Relaxed surfaces of HfTi3N4 (Pm-3m)

Miller indices refer to the conventional cell with roughly a = 4.3 Å. A slab's termination, or an adsorbate's site, needn't be the most stable one. Unless it was free, the lattice is the bulk crystal's, which may come from another functional.

A (100) slab (2 Hf, 8 N and 6 Ti atoms), relaxed in r2SCAN with the first 8 atoms held:
16
Lattice="4.3248 0 0 0 4.3248 0 0 0 21.4872" pbc="T T F"
N 2.162 0 6.204
N 0 2.162 6.204
Hf 0 0 6.317
Ti 2.162 2.162 6.433
N 0 0 8.412
Ti 2.162 0 8.412
Ti 0 2.162 8.412
N 2.162 2.162 8.412
Ti 2.162 2.162 10.511
Hf 0 0 10.561
N 2.162 0 10.591
N 0 2.162 10.591
Ti 2.162 0 12.61
Ti 0 2.162 12.61
N 2.162 2.162 12.713
N 0 0 12.791

A (100) slab (2 Hf, 8 N and 6 Ti atoms), relaxed in r2SCAN with the first 8 atoms held:
16
Lattice="4.3248 0 0 0 4.3248 0 0 0 21.4872" pbc="T T F"
N 0 0 6.188
N 2.162 2.162 6.253
Ti 2.162 0 6.372
Ti 0 2.162 6.372
Hf 0 0 8.412
N 2.162 0 8.412
N 0 2.162 8.412
Ti 2.162 2.162 8.412
Ti 2.162 0 10.525
Ti 0 2.162 10.525
N 0 0 10.617
N 2.162 2.162 10.562
Ti 2.162 2.162 12.533
Hf 0 0 12.678
N 2.162 0 12.763
N 0 2.162 12.763
